Relaxed structures from a DFT study of S in place of one Ir atom 3.8 Å below the Ir(100) surface

They can include metastable forms, forms that only their symmetry keeps from distorting, and reference structures, such as a clean host or a free molecule. Many lattices were held, and may come from another functional. Learned potentials proposed many of the starting structures, and made any amorphous part.

A slab (47 Ir and 1 S atoms), relaxed in rev-vdW-DF2 with the first 16 atoms held:
48
Lattice="7.7231 0 0 0 7.7231 0 0 0 23.2" pbc="T T F"
Ir 1.931 0 5.5
Ir 5.792 0 5.5
Ir 0 1.931 5.5
Ir 3.862 1.931 5.5
Ir 1.931 3.862 5.5
Ir 5.792 3.862 5.5
Ir 0 5.792 5.5
Ir 3.862 5.792 5.5
Ir 0 0 7.431
Ir 3.862 0 7.431
Ir 1.931 1.931 7.431
Ir 5.792 1.931 7.431
Ir 0 3.862 7.431
Ir 3.862 3.862 7.431
Ir 1.931 5.792 7.431
Ir 5.792 5.792 7.431
Ir 7.72 5.792 9.348
Ir 3.864 1.931 9.36
Ir 7.717 1.931 9.36
Ir 1.934 3.874 9.36
Ir 5.789 3.864 9.351
Ir 3.865 5.792 9.352
Ir 1.934 7.71 9.36
Ir 5.789 7.72 9.351
Ir -0.001 0.009 11.284
Ir 3.861 0.002 11.298
Ir 1.927 1.931 11.291
Ir 5.785 1.931 11.287
Ir -0.001 3.853 11.285
Ir 3.861 3.86 11.298
Ir 1.928 5.793 11.289
Ir 5.8 5.793 11.298
Ir 5.805 0.016 13.203
Ir 0.035 1.931 13.201
Ir 5.805 3.847 13.204
Ir 0.011 5.793 13.22
Ir 3.856 5.793 13.202
Ir 1.935 0.032 13.252
Ir 3.821 1.931 13.251
Ir 1.934 3.831 13.252
Ir 3.895 3.911 15.03
Ir 1.943 5.793 15.036
Ir 5.813 5.793 15.037
Ir 3.895 7.675 15.03
Ir 0.011 0.014 15.082
Ir 5.733 1.931 15.085
Ir 0.011 3.849 15.082
S 7.643 1.932 16.421

A slab (47 Ir and 1 S atoms), relaxed in rev-vdW-DF2 with the first 16 atoms held:
48
Lattice="7.7231 0 0 0 7.7231 0 0 0 23.2" pbc="T T F"
Ir 1.931 0 5.5
Ir 5.792 0 5.5
Ir 0 1.931 5.5
Ir 3.862 1.931 5.5
Ir 1.931 3.862 5.5
Ir 5.792 3.862 5.5
Ir 0 5.792 5.5
Ir 3.862 5.792 5.5
Ir 0 0 7.431
Ir 3.862 0 7.431
Ir 1.931 1.931 7.431
Ir 5.792 1.931 7.431
Ir 0 3.862 7.431
Ir 3.862 3.862 7.431
Ir 1.931 5.792 7.431
Ir 5.792 5.792 7.431
Ir 5.792 0 9.349
Ir 0 1.93 9.345
Ir 3.862 1.93 9.345
Ir 0 5.793 9.345
Ir 3.862 5.793 9.345
Ir 1.931 0 9.357
Ir 1.931 3.862 9.368
Ir 5.792 3.862 9.356
Ir 0 0 11.273
Ir 3.862 0 11.274
Ir 5.792 1.93 11.273
Ir 1.931 1.955 11.295
Ir 0.024 3.862 11.295
Ir 3.838 3.862 11.295
Ir 1.931 5.769 11.295
Ir 5.793 5.793 11.273
Ir 1.931 0 13.217
Ir 5.793 0 13.224
Ir 0.013 1.944 13.193
Ir 3.85 1.943 13.193
Ir 5.793 3.862 13.217
Ir 0.013 5.78 13.193
Ir 3.85 5.78 13.193
Ir 3.877 0 15.037
Ir 7.708 0 15.037
Ir 5.793 1.915 15.037
Ir 1.931 1.977 14.986
Ir 0.046 3.862 14.986
Ir 3.815 3.862 14.985
Ir 1.932 5.746 14.986
Ir 5.792 5.808 15.037
S 1.931 3.862 16.448

A slab (47 Ir and 1 S atoms), relaxed in rev-vdW-DF2 with the first 16 atoms held:
48
Lattice="7.7231 0 0 0 7.7231 0 0 0 23.2" pbc="T T F"
Ir 1.931 0 5.5
Ir 5.792 0 5.5
Ir 0 1.931 5.5
Ir 3.862 1.931 5.5
Ir 1.931 3.862 5.5
Ir 5.792 3.862 5.5
Ir 0 5.792 5.5
Ir 3.862 5.792 5.5
Ir 0 0 7.431
Ir 3.862 0 7.431
Ir 1.931 1.931 7.431
Ir 5.792 1.931 7.431
Ir 0 3.862 7.431
Ir 3.862 3.862 7.431
Ir 1.931 5.792 7.431
Ir 5.792 5.792 7.431
Ir 3.861 1.925 9.334
Ir 1.913 3.886 9.34
Ir 5.809 3.886 9.341
Ir 0 1.933 9.362
Ir 0 5.793 9.354
Ir 3.861 5.799 9.358
Ir 1.93 7.71 9.35
Ir 5.793 7.71 9.35
Ir 1.898 1.918 11.295
Ir 5.824 1.918 11.296
S 3.861 3.292 11.301
Ir 0 3.886 11.298
Ir 1.928 5.807 11.294
Ir 5.794 5.807 11.293
Ir -0.001 7.705 11.3
Ir 3.861 7.686 11.299
Ir -0.001 1.929 13.242
Ir 3.86 5.788 13.237
Ir 3.86 1.93 13.274
Ir 1.918 3.886 13.268
Ir 5.801 3.887 13.268
Ir 7.722 5.799 13.254
Ir 1.926 7.71 13.257
Ir 5.795 7.71 13.257
Ir 7.721 0.011 15.086
Ir 1.929 1.927 15.087
Ir 5.791 1.927 15.086
Ir 7.721 3.847 15.082
Ir 3.86 3.884 15.065
Ir 1.926 5.799 15.089
Ir 5.794 5.8 15.089
Ir 3.86 7.708 15.091

A slab (47 Ir and 1 S atoms), relaxed in rev-vdW-DF2 with the first 16 atoms held:
48
Lattice="7.7231 0 0 0 7.7231 0 0 0 23.2" pbc="T T F"
Ir 1.931 0 5.5
Ir 5.792 0 5.5
Ir 0 1.931 5.5
Ir 3.862 1.931 5.5
Ir 1.931 3.862 5.5
Ir 5.792 3.862 5.5
Ir 0 5.792 5.5
Ir 3.862 5.792 5.5
Ir 0 0 7.431
Ir 3.862 0 7.431
Ir 1.931 1.931 7.431
Ir 5.792 1.931 7.431
Ir 0 3.862 7.431
Ir 3.862 3.862 7.431
Ir 1.931 5.792 7.431
Ir 5.792 5.792 7.431
Ir 3.89 1.923 9.353
Ir 7.713 1.93 9.356
Ir 1.922 3.89 9.353
Ir 5.816 3.876 9.351
Ir 3.876 5.816 9.35
Ir 7.72 5.791 9.356
Ir 1.93 7.713 9.356
Ir 5.791 7.72 9.356
S 3.52 3.521 11.073
Ir 1.89 1.89 11.329
Ir 5.832 1.912 11.311
Ir 7.707 3.874 11.309
Ir 1.913 5.832 11.311
Ir 5.787 5.786 11.303
Ir 3.875 7.706 11.309
Ir 7.703 7.703 11.305
Ir 3.883 1.937 13.267
Ir 7.718 1.928 13.255
Ir 1.936 3.883 13.267
Ir 5.793 3.871 13.253
Ir 3.871 5.794 13.252
Ir 7.716 5.794 13.262
Ir 1.929 7.717 13.255
Ir 5.795 7.716 13.262
Ir 0.007 0.006 15.092
Ir 3.851 0.003 15.079
Ir 1.935 1.935 15.088
Ir 5.798 1.933 15.091
Ir 0.003 3.851 15.079
Ir 3.873 3.874 15.065
Ir 1.933 5.798 15.09
Ir 5.795 5.795 15.094
